Relaxed structures from a DFT study of interstitial O in a stack of monoclinic ZrO2(010) between TiN(001) electrodes with 5.5 more O per nm²

They can include metastable forms and reference structures, such as a clean host or a free molecule. Learned potentials proposed many of the starting structures, and made any amorphous part.

A periodic cell (N60O125Ti60Zr56), relaxed in r2SCAN:
301
Lattice="10.6607 0 0 3.6445 10.1684 0 0.5174 -0.2549 30.6042" pbc="T T T"
Ti 5.847 7.698 0.006
N 4.849 1.307 0.148
N 11.268 2.247 0.113
N 11.97 6.396 0.138
Ti 9.883 6.655 0.057
N 6.132 9.841 0.11
N 8.946 0.408 0.194
N 7.225 3.029 0.152
N 3.066 3.886 0.195
N 9.582 4.691 0.247
N 5.422 5.619 0.192
N 7.853 7.234 0.229
N 3.694 8.128 0.197
N 10.238 8.935 0.222
Ti 11.34 2.143 2.132
N 0.377 0.074 2.223
Ti 8.992 0.486 2.189
N 6.895 0.912 2.19
Ti 4.81 1.341 2.175
N 2.749 1.754 2.194
N 9.276 2.581 2.185
Ti 7.219 3.012 2.21
N 5.133 3.459 2.168
Ti 3.054 3.825 2.222
N 11.67 4.283 2.166
Ti 9.596 4.665 2.247
N 7.514 5.134 2.219
N 3.381 6.015 2.186
Ti 11.988 6.407 2.246
N 9.915 6.813 2.212
N 5.775 7.712 2.196
Ti 3.701 8.184 2.214
N 12.294 8.53 2.194
N 8.161 9.38 2.162
Ti 6.069 9.876 2.175
Ti 5.434 5.574 2.258
Ti 7.848 7.243 2.269
Ti 10.242 8.971 2.259
N 8.963 0.488 4.336
Ti 6.899 0.911 4.331
N 4.822 1.33 4.311
Ti 2.755 1.745 4.326
N 11.354 2.175 4.307
Ti 9.291 2.587 4.322
N 7.216 3.021 4.319
Ti 5.135 3.44 4.322
N 3.071 3.87 4.325
Ti 11.679 4.271 4.298
N 9.602 4.699 4.343
Ti 7.524 5.125 4.339
N 5.455 5.577 4.334
Ti 3.384 6.003 4.307
N 11.981 6.406 4.33
Ti 9.912 6.817 4.338
N 7.84 7.259 4.35
Ti 5.769 7.708 4.318
N 3.699 8.122 4.342
Ti 12.292 8.543 4.35
N 10.221 8.953 4.34
Ti 8.153 9.394 4.281
N 6.084 9.813 4.317
Ti 0.364 0.081 4.38
Ti 4.815 1.299 6.447
N 2.766 1.75 6.427
N 9.295 2.587 6.44
Ti 7.248 3.003 6.423
N 5.157 3.449 6.445
Ti 3.067 3.874 6.443
Ti 5.445 5.597 6.422
Ti 11.997 6.384 6.421
Ti 7.831 7.29 6.433
Ti 3.702 8.091 6.447
Ti 10.187 8.977 6.434
N 8.145 9.382 6.439
N 0.352 0.072 6.514
Ti 8.938 0.535 6.457
N 6.889 0.91 6.471
Ti 11.358 2.212 6.466
N 11.679 4.292 6.485
Ti 9.613 4.652 6.452
N 7.537 5.135 6.455
N 3.388 5.997 6.491
N 9.907 6.815 6.48
N 5.762 7.699 6.482
N 12.285 8.545 6.486
Ti 6.105 9.81 6.471
N 4.867 1.398 8.414
N 3.143 3.827 8.434
N 5.497 5.547 8.412
N 11.961 6.465 8.411
N 5.977 9.819 8.429
N 8.919 0.532 8.544
N 11.437 2.191 8.45
N 7.24 3.001 8.511
N 9.596 4.65 8.468
N 7.881 7.259 8.493
N 10.179 8.937 8.466
Ti 0.35 0.12 8.605
Ti 5.159 3.463 8.587
Ti 9.931 6.733 8.645
N 3.679 8.108 8.584
Ti 6.904 0.977 8.705
Ti 7.5 5.106 8.711
Ti 12.242 8.498 8.698
Ti 5.751 7.706 8.761
Ti 11.743 4.278 8.939
Ti 3.352 5.99 8.896
Ti 2.88 1.662 9.043
Ti 8.269 9.201 9.068
Ti 9.45 2.559 9.2
O 3.679 0.389 10.288
O 2.111 5.183 10.308
O 10.579 0.89 10.492
O 5.095 3.375 10.531
O 10.695 3.619 10.509
O 7.464 5.043 10.53
O 10.126 6.274 10.512
O 6.184 8.036 10.481
O 6.824 0.837 10.598
O 4.37 6.067 10.571
O 11.955 8.59 10.564
O 2.48 2.524 10.704
O 8.921 8.654 10.773
O 8.55 2.555 11.017
Zr 3.531 4.419 11.546
Zr 8.852 0.229 11.575
Zr 9.116 4.67 11.57
Zr 6.434 2.514 11.854
O 3.818 8.929 11.887
Zr 11.519 2.207 11.97
Zr 10.528 7.632 11.975
Zr 7.815 9.835 12.015
Zr 5.163 7.271 12.052
O 4.893 1.33 12.834
O 9.015 6.323 12.814
O 3.582 6.15 12.89
O 10.076 1.11 13.032
O 2.166 0.994 13.139
O 2.25 3.619 13.084
O 10.308 3.649 13.123
O 4.96 3.742 13.122
O 7.639 3.733 13.123
O 11.989 8.854 13.078
O 7.479 1.112 13.163
O 6.646 8.645 13.152
O 4.002 8.71 13.314
O 9.336 8.85 13.266
O 6.299 6.233 13.425
O 11.547 6.319 13.351
Zr 3.586 2.344 14.148
Zr 13.193 7.346 14.138
Zr 8.896 2.349 14.199
Zr 7.969 7.333 14.223
Zr 6.203 4.579 14.619
Zr 11.534 4.61 14.606
Zr 5.398 9.722 14.664
Zr 10.715 9.713 14.656
O 3.451 0.616 15.316
O 8.711 0.656 15.416
O 2.505 5.703 15.384
O 7.887 5.682 15.396
O 2.126 3.198 15.702
O 4.778 3.218 15.672
O 7.453 3.193 15.74
O 10.129 3.245 15.685
O 3.913 8.316 15.665
O 9.245 8.295 15.728
O 11.89 8.32 15.724
O 6.576 8.328 15.761
O 0.766 0.658 16.023
O 6.066 0.654 16.021
O 5.234 5.692 16.068
O 10.563 5.706 16.052
Zr 3.536 4.61 16.78
Zr 8.879 4.603 16.813
Zr 8.034 9.683 16.804
Zr 13.364 9.689 16.778
Zr 6.172 2.33 17.238
Zr 11.512 2.342 17.236
Zr 5.301 7.403 17.227
Zr 10.639 7.407 17.235
O 4.453 1.244 17.936
O 9.803 1.247 17.944
O 3.58 6.332 17.927
O 8.927 6.327 17.948
O 2.277 3.714 18.27
O 4.942 3.717 18.338
O 7.61 3.71 18.294
O 10.28 3.721 18.343
O 4.094 8.805 18.337
O 6.759 8.794 18.285
O 12.092 8.796 18.263
O 9.422 8.808 18.351
O 1.791 1.24 18.672
O 7.115 1.239 18.679
O 6.247 6.328 18.699
O 11.582 6.331 18.702
Zr 3.508 2.32 19.396
Zr 8.845 2.314 19.397
Zr 7.98 7.404 19.407
Zr 13.317 7.41 19.397
Zr 6.219 4.605 19.843
Zr 11.549 4.611 19.842
Zr 5.367 9.687 19.838
Zr 10.697 9.688 19.84
O 3.453 0.594 20.537
O 8.778 0.599 20.541
O 2.625 5.677 20.533
O 7.949 5.675 20.539
O 2.119 3.214 20.946
O 4.784 3.207 20.881
O 10.107 3.213 20.877
O 3.934 8.291 20.881
O 9.261 8.288 20.886
O 11.927 8.294 20.939
O 7.45 3.216 20.974
O 6.592 8.292 20.952
O 0.767 0.607 21.273
O 6.122 0.59 21.297
O 5.292 5.67 21.316
O 10.611 5.675 21.308
Zr 3.563 4.595 22.008
Zr 8.889 4.593 22.022
Zr 8.03 9.675 22.006
Zr 13.373 9.687 21.998
Zr 6.18 2.326 22.445
Zr 11.501 2.338 22.436
Zr 10.653 7.403 22.436
Zr 5.333 7.393 22.46
O 4.477 1.218 23.148
O 9.793 1.227 23.19
O 3.606 6.309 23.158
O 8.926 6.323 23.154
O 2.295 3.722 23.497
O 10.299 3.722 23.539
O 4.08 8.777 23.529
O 6.754 8.77 23.491
O 9.419 8.784 23.539
O 12.083 8.796 23.471
O 4.97 3.701 23.559
O 7.646 3.711 23.55
O 1.814 1.231 23.811
O 7.147 1.265 23.885
O 6.255 6.298 23.935
O 11.619 6.314 23.882
Zr 3.513 2.305 24.588
Zr 8.883 2.331 24.649
Zr 7.961 7.368 24.617
Zr 13.295 7.376 24.596
Zr 5.303 9.727 25.021
Zr 10.667 9.715 24.979
Zr 6.268 4.563 25.108
Zr 11.594 4.622 25.082
O 3.326 0.613 25.741
O 7.912 5.718 25.838
O 8.632 0.699 25.884
O 2.609 5.686 25.881
O 4.827 3.129 26.085
O 2.184 3.171 26.139
O 10.213 3.277 26.057
O 3.834 8.304 26.055
O 9.191 8.288 26.095
O 11.878 8.386 26.091
O 6.482 8.341 26.188
O 5.868 0.54 26.34
O 11.237 0.674 26.313
O 7.522 3.238 26.309
O 10.561 5.841 26.405
O 5.189 5.606 26.466
Zr 7.885 9.655 27.218
Zr 13.306 9.678 27.248
Zr 3.608 4.419 27.28
Zr 9.078 4.671 27.275
Zr 5.115 7.337 27.526
Zr 6.218 2.111 27.559
Zr 11.562 2.253 27.638
Zr 10.58 7.645 27.595
O 4.432 1.143 28.379
O 4.197 8.922 28.47
O 10.03 3.311 28.581
O 2.064 3.785 28.633
O 12.261 8.374 28.636
O 2.091 0.797 28.661
O 7.445 0.946 28.681
O 10.215 0.98 28.701
O 5.292 3.514 28.706
O 3.9 5.989 28.669
O 9.144 8.791 28.67
O 7.772 4.833 28.77
O 10.144 6.16 28.817
O 6.578 7.611 28.791
Ti 0.768 -0.118 29.963
Ti 3.36 1.234 30.051
Ti 9.807 2.395 30.26
Ti 7.4 0.754 30.48
Ti 12.308 4.009 30.527
Ti 7.972 4.884 30.528
Ti 12.689 8.29 30.543
Ti 5.532 3.332 30.575
Ti 3.901 5.887 30.573
Ti 8.817 9.016 30.592

A periodic cell (N60O125Ti60Zr56), relaxed in r2SCAN:
301
Lattice="10.6607 0 0 3.6445 10.1684 0 0.5174 -0.2549 30.6042" pbc="T T T"
Ti 9.882 6.667 0.05
Ti 5.844 7.711 -0.002
N 4.85 1.319 0.143
N 11.249 2.271 0.116
N 7.224 3.043 0.146
N 11.967 6.407 0.138
N 6.135 9.851 0.101
N 8.941 0.416 0.193
N 3.059 3.905 0.188
N 9.576 4.703 0.248
N 5.418 5.632 0.181
N 7.852 7.248 0.22
N 3.688 8.14 0.193
N 10.238 8.945 0.223
Ti 11.333 2.162 2.116
N 0.373 0.092 2.216
Ti 8.991 0.503 2.186
N 6.891 0.929 2.184
Ti 4.805 1.355 2.166
N 2.743 1.773 2.189
N 9.271 2.599 2.194
Ti 7.212 3.027 2.204
N 5.127 3.475 2.158
Ti 3.048 3.845 2.208
N 11.662 4.301 2.168
Ti 9.593 4.676 2.241
N 7.509 5.153 2.213
Ti 5.43 5.597 2.244
N 3.376 6.029 2.182
Ti 11.981 6.425 2.238
N 9.914 6.828 2.21
N 5.771 7.729 2.185
Ti 3.691 8.197 2.204
N 12.29 8.544 2.198
N 8.159 9.395 2.156
Ti 6.062 9.89 2.165
Ti 7.848 7.263 2.26
Ti 10.244 8.987 2.256
N 8.958 0.51 4.343
Ti 6.9 0.931 4.317
N 4.82 1.351 4.301
Ti 2.746 1.766 4.319
N 11.349 2.192 4.315
Ti 9.282 2.607 4.331
N 7.207 3.046 4.312
Ti 5.124 3.471 4.303
N 3.066 3.889 4.32
Ti 11.676 4.277 4.297
N 9.593 4.723 4.347
Ti 7.514 5.157 4.322
N 5.446 5.599 4.326
Ti 3.373 6.018 4.299
N 11.974 6.424 4.332
Ti 9.909 6.836 4.331
N 7.836 7.281 4.344
Ti 5.761 7.724 4.303
N 3.694 8.144 4.338
N 10.219 8.973 4.34
Ti 8.156 9.408 4.275
N 6.079 9.833 4.302
Ti 0.359 0.105 4.368
Ti 12.289 8.568 4.363
Ti 4.816 1.327 6.437
N 2.767 1.772 6.419
Ti 7.213 3.05 6.416
N 5.143 3.483 6.423
N 11.666 4.306 6.443
N 7.518 5.176 6.425
Ti 5.442 5.627 6.427
Ti 11.98 6.376 6.445
Ti 7.829 7.309 6.434
Ti 3.696 8.11 6.442
Ti 10.181 9.004 6.433
N 8.147 9.406 6.404
Ti 6.107 9.819 6.449
N 0.35 0.091 6.483
Ti 8.952 0.572 6.466
N 6.892 0.931 6.451
Ti 11.361 2.236 6.495
N 9.285 2.623 6.473
Ti 3.062 3.905 6.452
Ti 9.596 4.692 6.463
N 3.376 6.022 6.466
N 9.904 6.838 6.476
N 5.755 7.722 6.463
N 12.281 8.574 6.488
N 4.858 1.451 8.388
N 7.17 3.072 8.436
N 3.149 3.891 8.434
N 5.462 5.603 8.414
N 11.966 6.5 8.415
N 6.015 9.81 8.399
N 11.454 2.121 8.463
N 9.52 4.72 8.486
N 7.865 7.296 8.493
N 10.193 8.97 8.481
N 8.951 0.575 8.598
Ti 5.198 3.473 8.648
N 3.672 8.121 8.576
Ti 12.252 8.533 8.643
Ti 0.349 0.165 8.695
Ti 9.991 6.68 8.722
Ti 6.884 0.934 8.795
Ti 7.428 5.28 8.819
Ti 5.7 7.785 8.808
Ti 3.338 6.001 8.94
Ti 2.936 1.562 9.019
Ti 9.162 2.773 9.06
Ti 8.301 9.158 9.139
Ti 11.912 4.005 9.21
O 3.716 0.418 10.281
O 2.116 5.206 10.404
O 2.367 2.656 10.547
O 5.128 3.408 10.542
O 10.594 3.435 10.545
O 10.168 6.242 10.546
O 6.083 8.154 10.532
O 0.492 0.336 10.589
O 6.67 0.874 10.552
O 7.43 5.417 10.572
O 4.345 6.121 10.587
O 12.028 8.452 10.563
O 8.235 2.965 10.668
O 8.88 8.591 10.783
Zr 3.586 4.398 11.59
Zr 9.092 4.642 11.61
Zr 13.242 9.655 11.662
Zr 6.512 2.403 11.959
Zr 11.517 2.086 12.052
Zr 5.292 7.156 12.139
Zr 10.509 7.593 12.058
Zr 7.725 9.819 12.064
O 9.414 1.334 12.221
O 2.422 0.84 12.796
O 4.882 1.301 12.769
O 9.048 6.33 12.858
O 3.964 8.657 12.86
O 3.701 6.06 12.958
O 2.302 3.509 13.065
O 5.039 3.685 13.129
O 7.746 3.706 13.096
O 10.346 3.668 13.104
O 11.997 8.8 13.139
O 6.602 8.554 13.224
O 11.606 6.276 13.34
O 9.315 8.856 13.29
O 6.397 6.117 13.423
O 7.229 1.238 13.556
O 11.051 1.281 13.975
Zr 3.653 2.286 14.122
Zr 9.034 2.169 14.166
Zr 13.257 7.302 14.155
Zr 7.97 7.321 14.305
Zr 5.237 9.866 14.505
Zr 11.554 4.541 14.612
Zr 6.294 4.476 14.651
Zr 10.708 9.705 14.709
O 3.43 0.543 15.191
O 8.835 0.519 15.383
O 2.542 5.642 15.358
O 7.919 5.628 15.426
O 3.923 8.303 15.524
O 2.165 3.143 15.712
O 4.826 3.146 15.664
O 10.168 3.197 15.713
O 7.514 3.124 15.78
O 11.922 8.236 15.76
O 6.61 8.258 15.796
O 9.256 8.257 15.754
O 6.082 0.57 16.13
O 5.27 5.628 16.055
O 10.593 5.657 16.052
O 0.962 0.422 16.338
Zr 8.916 4.529 16.817
Zr 3.561 4.557 16.769
Zr 7.976 9.649 16.788
Zr 13.41 9.605 16.825
Zr 11.539 2.263 17.224
Zr 5.337 7.368 17.188
Zr 10.648 7.361 17.234
Zr 6.18 2.289 17.252
O 4.367 1.24 17.884
O 9.753 1.216 17.905
O 3.571 6.298 17.877
O 8.945 6.275 17.96
O 2.289 3.674 18.27
O 4.954 3.684 18.345
O 7.62 3.672 18.316
O 6.757 8.777 18.311
O 12.097 8.754 18.296
O 10.292 3.663 18.364
O 4.104 8.719 18.355
O 9.411 8.772 18.36
O 7.077 1.215 18.734
O 6.254 6.3 18.686
O 11.592 6.285 18.716
O 1.73 1.258 18.809
Zr 3.506 2.285 19.405
Zr 8.853 2.27 19.396
Zr 13.334 7.346 19.391
Zr 7.995 7.368 19.39
Zr 6.234 4.573 19.833
Zr 11.559 4.556 19.829
Zr 5.376 9.645 19.841
Zr 10.703 9.636 19.837
O 3.487 0.544 20.528
O 8.804 0.547 20.531
O 2.652 5.623 20.522
O 7.958 5.641 20.54
O 4.797 3.169 20.888
O 10.115 3.164 20.89
O 3.942 8.248 20.891
O 9.274 8.244 20.893
O 2.131 3.181 20.97
O 7.46 3.182 20.986
O 11.94 8.244 20.953
O 6.605 8.251 20.965
O 0.795 0.545 21.327
O 6.15 0.537 21.329
O 5.305 5.634 21.322
O 10.628 5.626 21.317
Zr 3.574 4.558 22.006
Zr 8.896 4.559 22.011
Zr 8.041 9.638 22.001
Zr 13.379 9.647 21.994
Zr 6.185 2.291 22.435
Zr 11.504 2.302 22.432
Zr 5.337 7.363 22.448
Zr 10.66 7.364 22.424
O 4.474 1.187 23.148
O 9.787 1.195 23.194
O 3.608 6.276 23.159
O 8.93 6.288 23.153
O 2.302 3.695 23.51
O 10.306 3.689 23.548
O 4.083 8.74 23.541
O 6.757 8.745 23.498
O 9.424 8.746 23.547
O 12.087 8.768 23.48
O 4.977 3.668 23.565
O 7.651 3.685 23.557
O 1.815 1.211 23.832
O 7.145 1.245 23.901
O 6.258 6.27 23.938
O 11.626 6.285 23.89
Zr 3.52 2.275 24.582
Zr 8.888 2.304 24.638
Zr 7.968 7.339 24.601
Zr 13.304 7.348 24.586
Zr 5.31 9.699 25.012
Zr 10.673 9.687 24.966
Zr 6.272 4.537 25.096
Zr 11.6 4.591 25.069
O 3.333 0.586 25.749
O 7.915 5.694 25.835
O 8.632 0.681 25.892
O 2.615 5.662 25.886
O 2.188 3.148 26.145
O 4.828 3.109 26.088
O 10.214 3.254 26.061
O 3.838 8.28 26.06
O 9.191 8.257 26.098
O 11.887 8.364 26.093
O 6.486 8.314 26.186
O 5.874 0.508 26.343
O 11.241 0.651 26.314
O 7.523 3.221 26.32
O 10.564 5.816 26.406
O 5.198 5.584 26.473
Zr 7.888 9.622 27.206
Zr 13.311 9.663 27.231
Zr 3.606 4.408 27.265
Zr 9.07 4.655 27.257
Zr 6.215 2.09 27.543
Zr 5.121 7.322 27.514
Zr 11.552 2.244 27.621
Zr 10.586 7.621 27.575
O 4.426 1.114 28.378
O 4.204 8.916 28.47
O 10.029 3.309 28.583
O 2.053 3.788 28.629
O 12.26 8.37 28.639
O 2.078 0.811 28.668
O 7.441 0.948 28.688
O 10.209 0.973 28.694
O 5.293 3.494 28.706
O 3.898 5.983 28.667
O 9.16 8.779 28.671
O 7.775 4.85 28.764
O 10.156 6.155 28.822
O 6.582 7.626 28.785
Ti 0.765 -0.114 29.943
Ti 3.374 1.235 30.034
Ti 9.799 2.403 30.246
Ti 7.397 0.764 30.483
Ti 12.302 4.018 30.499
Ti 7.971 4.897 30.518
Ti 12.685 8.302 30.52
Ti 5.535 3.342 30.565
Ti 3.897 5.896 30.561
Ti 8.82 9.017 30.566

A periodic cell (N60O125Ti60Zr56), relaxed in r2SCAN:
301
Lattice="10.6607 0 0 3.6445 10.1684 0 0.5174 -0.2549 30.6042" pbc="T T T"
N 4.854 1.337 0.143
N 11.255 2.287 0.116
N 7.228 3.06 0.145
N 11.972 6.421 0.142
Ti 9.889 6.679 0.052
N 6.143 9.865 0.105
N 8.947 0.433 0.194
N 3.063 3.929 0.189
N 5.424 5.651 0.178
N 7.858 7.266 0.222
N 3.695 8.159 0.19
N 10.243 8.966 0.227
N 9.582 4.717 0.251
Ti 11.341 2.182 2.12
N 0.381 0.112 2.219
Ti 8.996 0.525 2.189
N 6.897 0.949 2.185
Ti 4.811 1.376 2.167
N 2.749 1.793 2.192
N 9.277 2.618 2.193
Ti 7.219 3.046 2.204
N 5.133 3.496 2.157
Ti 3.053 3.867 2.209
N 11.669 4.32 2.173
Ti 9.6 4.695 2.245
N 7.515 5.174 2.212
Ti 5.437 5.616 2.243
N 3.384 6.05 2.182
Ti 11.988 6.441 2.242
N 9.92 6.848 2.213
N 5.778 7.75 2.186
Ti 3.7 8.217 2.205
N 12.297 8.563 2.196
N 8.165 9.415 2.162
Ti 6.069 9.91 2.167
Ti 7.853 7.285 2.262
Ti 10.249 9.01 2.259
N 8.965 0.531 4.34
Ti 6.905 0.952 4.32
N 4.826 1.375 4.303
Ti 2.753 1.79 4.321
N 11.356 2.218 4.316
Ti 9.291 2.631 4.33
N 7.214 3.07 4.308
Ti 5.13 3.496 4.299
N 3.073 3.913 4.323
Ti 11.686 4.306 4.303
N 9.603 4.746 4.346
Ti 7.521 5.184 4.321
N 5.455 5.624 4.328
Ti 3.387 6.042 4.301
N 11.985 6.447 4.333
Ti 9.917 6.861 4.334
N 7.843 7.306 4.348
Ti 5.769 7.753 4.306
N 3.703 8.167 4.343
N 10.228 8.995 4.343
Ti 8.162 9.43 4.282
N 6.086 9.858 4.309
Ti 0.365 0.127 4.368
Ti 12.299 8.586 4.351
N 6.897 0.953 6.45
Ti 4.817 1.352 6.438
N 2.77 1.801 6.42
Ti 7.218 3.083 6.408
N 5.152 3.512 6.415
Ti 9.607 4.728 6.449
N 7.535 5.204 6.43
Ti 5.452 5.654 6.435
Ti 12.003 6.419 6.435
Ti 7.835 7.344 6.436
Ti 10.208 9.011 6.431
N 8.156 9.432 6.421
N 0.351 0.126 6.492
Ti 8.961 0.579 6.46
Ti 11.369 2.256 6.493
N 9.293 2.649 6.463
Ti 3.083 3.925 6.464
N 11.678 4.334 6.468
N 3.39 6.047 6.468
N 9.919 6.865 6.482
N 5.763 7.755 6.469
Ti 3.697 8.143 6.453
N 12.296 8.591 6.491
Ti 6.101 9.853 6.469
N 4.851 1.496 8.381
N 7.18 3.098 8.413
N 3.145 3.923 8.438
N 5.49 5.627 8.417
N 11.989 6.483 8.437
N 5.963 9.858 8.409
N 11.442 2.191 8.471
N 9.582 4.742 8.479
N 7.874 7.333 8.496
N 10.232 8.964 8.491
N 8.955 0.602 8.567
N 3.682 8.148 8.583
Ti 0.326 0.24 8.711
Ti 6.898 0.962 8.736
Ti 5.227 3.493 8.673
Ti 10.011 6.746 8.714
Ti 7.453 5.319 8.816
Ti 5.682 7.838 8.813
Ti 12.283 8.56 8.754
Ti 2.942 1.617 9.039
Ti 9.199 2.796 9.023
Ti 3.342 5.985 8.954
Ti 11.786 4.223 9.068
Ti 8.341 9.177 9.119
O 3.722 0.361 10.236
O 2.12 5.165 10.383
O 6.608 0.865 10.466
O 5.226 3.417 10.546
O 10.679 3.517 10.526
O 10.194 6.273 10.547
O 8.295 3.015 10.603
O 7.476 5.458 10.568
O 4.349 6.062 10.589
O 6.032 8.167 10.55
O 12.143 8.533 10.635
O 11.012 0.503 10.656
O 2.526 2.56 10.653
O 8.901 8.586 10.782
Zr 3.619 4.33 11.572
Zr 9.116 4.647 11.598
Zr 13.233 9.814 11.912
Zr 11.613 2.16 11.991
Zr 6.597 2.27 11.97
Zr 7.694 9.77 12.023
Zr 5.261 7.096 12.137
Zr 10.508 7.601 12.07
O 8.632 1.295 12.208
O 4.815 1.296 12.618
O 2.379 0.844 12.919
O 9.057 6.319 12.871
O 3.972 8.536 12.928
O 3.68 5.981 12.958
O 2.305 3.484 13.082
O 10.343 3.528 13.073
O 5.029 3.638 13.145
O 7.75 3.708 13.094
O 6.588 8.513 13.203
O 11.951 8.76 13.22
O 11.593 6.217 13.327
O 9.28 8.854 13.29
O 6.378 6.08 13.432
O 10.666 0.89 13.491
O 6.923 1.345 13.856
Zr 3.689 2.227 14.11
Zr 8.911 2.125 14.16
Zr 13.243 7.233 14.156
Zr 7.94 7.285 14.302
Zr 5.22 9.75 14.465
Zr 6.28 4.418 14.638
Zr 11.535 4.501 14.602
Zr 10.629 9.672 14.759
O 3.463 0.48 15.188
O 8.772 0.482 15.384
O 2.51 5.588 15.371
O 7.895 5.602 15.432
O 3.878 8.246 15.559
O 2.148 3.086 15.69
O 4.823 3.087 15.687
O 10.155 3.133 15.656
O 7.513 3.106 15.812
O 6.532 8.243 15.767
O 9.206 8.213 15.762
O 11.887 8.19 15.79
O 5.24 5.579 16.044
O 10.572 5.607 16.049
O 0.863 0.483 16.137
O 6.099 0.466 16.285
Zr 3.547 4.503 16.764
Zr 8.903 4.49 16.809
Zr 7.941 9.62 16.808
Zr 13.365 9.562 16.801
Zr 11.513 2.236 17.21
Zr 5.306 7.312 17.184
Zr 10.621 7.322 17.244
Zr 6.168 2.254 17.271
O 4.341 1.212 17.897
O 9.747 1.171 17.904
O 3.555 6.252 17.883
O 8.922 6.225 17.964
O 2.266 3.636 18.262
O 7.608 3.637 18.329
O 10.28 3.625 18.344
O 4.088 8.7 18.326
O 6.735 8.725 18.305
O 12.075 8.725 18.305
O 4.934 3.65 18.356
O 9.39 8.716 18.384
O 1.725 1.191 18.745
O 6.236 6.257 18.688
O 11.576 6.251 18.713
O 7.058 1.194 18.774
Zr 8.841 2.23 19.396
Zr 3.483 2.257 19.405
Zr 7.977 7.327 19.396
Zr 13.317 7.318 19.384
Zr 6.219 4.535 19.837
Zr 11.539 4.527 19.827
Zr 5.356 9.608 19.831
Zr 10.684 9.6 19.844
O 3.457 0.516 20.528
O 8.788 0.514 20.538
O 2.631 5.593 20.52
O 7.939 5.61 20.551
O 4.778 3.137 20.892
O 10.099 3.139 20.882
O 3.927 8.22 20.877
O 9.254 8.212 20.906
O 2.11 3.148 20.959
O 7.448 3.151 20.996
O 6.587 8.221 20.961
O 11.926 8.21 20.956
O 0.776 0.522 21.309
O 6.13 0.506 21.337
O 5.287 5.605 21.322
O 10.612 5.599 21.315
Zr 3.559 4.534 22.004
Zr 8.883 4.53 22.014
Zr 8.022 9.614 22
Zr 13.366 9.618 21.992
Zr 6.17 2.263 22.437
Zr 11.49 2.273 22.429
Zr 5.325 7.333 22.447
Zr 10.645 7.337 22.427
O 4.46 1.161 23.152
O 9.778 1.168 23.193
O 3.594 6.252 23.156
O 8.92 6.259 23.158
O 2.29 3.671 23.505
O 10.297 3.663 23.545
O 4.074 8.716 23.536
O 6.744 8.722 23.495
O 12.074 8.746 23.48
O 4.965 3.645 23.566
O 7.64 3.662 23.564
O 9.411 8.721 23.553
O 1.807 1.186 23.825
O 7.136 1.221 23.902
O 6.249 6.247 23.934
O 11.617 6.263 23.89
Zr 3.511 2.255 24.583
Zr 8.879 2.281 24.638
Zr 7.958 7.32 24.601
Zr 13.295 7.33 24.586
Zr 5.301 9.68 25.009
Zr 10.662 9.666 24.966
Zr 6.263 4.517 25.096
Zr 11.591 4.571 25.068
O 3.323 0.567 25.753
O 7.906 5.677 25.832
O 8.622 0.663 25.892
O 2.608 5.646 25.885
O 2.182 3.136 26.143
O 4.819 3.095 26.089
O 10.204 3.236 26.06
O 9.181 8.235 26.104
O 3.833 8.264 26.06
O 11.884 8.347 26.092
O 6.48 8.294 26.177
O 5.865 0.487 26.346
O 11.236 0.639 26.31
O 7.515 3.206 26.325
O 10.557 5.798 26.409
O 5.195 5.574 26.474
Zr 7.878 9.598 27.209
Zr 13.307 9.653 27.232
Zr 3.603 4.402 27.264
Zr 9.059 4.641 27.253
Zr 6.203 2.073 27.544
Zr 5.12 7.315 27.516
Zr 11.546 2.236 27.618
Zr 10.587 7.613 27.576
O 4.421 1.099 28.378
O 4.205 8.917 28.464
O 10.03 3.312 28.587
O 2.053 3.785 28.627
O 12.258 8.373 28.643
O 2.072 0.814 28.669
O 7.442 0.952 28.69
O 10.205 0.972 28.69
O 5.291 3.488 28.705
O 3.897 5.982 28.667
O 9.169 8.78 28.673
O 7.777 4.869 28.764
O 10.168 6.156 28.829
O 6.587 7.656 28.778
Ti 0.762 -0.109 29.937
Ti 3.375 1.24 30.03
Ti 9.804 2.417 30.252
Ti 7.402 0.78 30.485
Ti 12.309 4.03 30.493
Ti 7.975 4.913 30.517
Ti 12.688 8.318 30.53
Ti 5.541 3.355 30.565
Ti 3.902 5.911 30.563
Ti 6.369 7.474 30.6
Ti 8.83 9.033 30.563
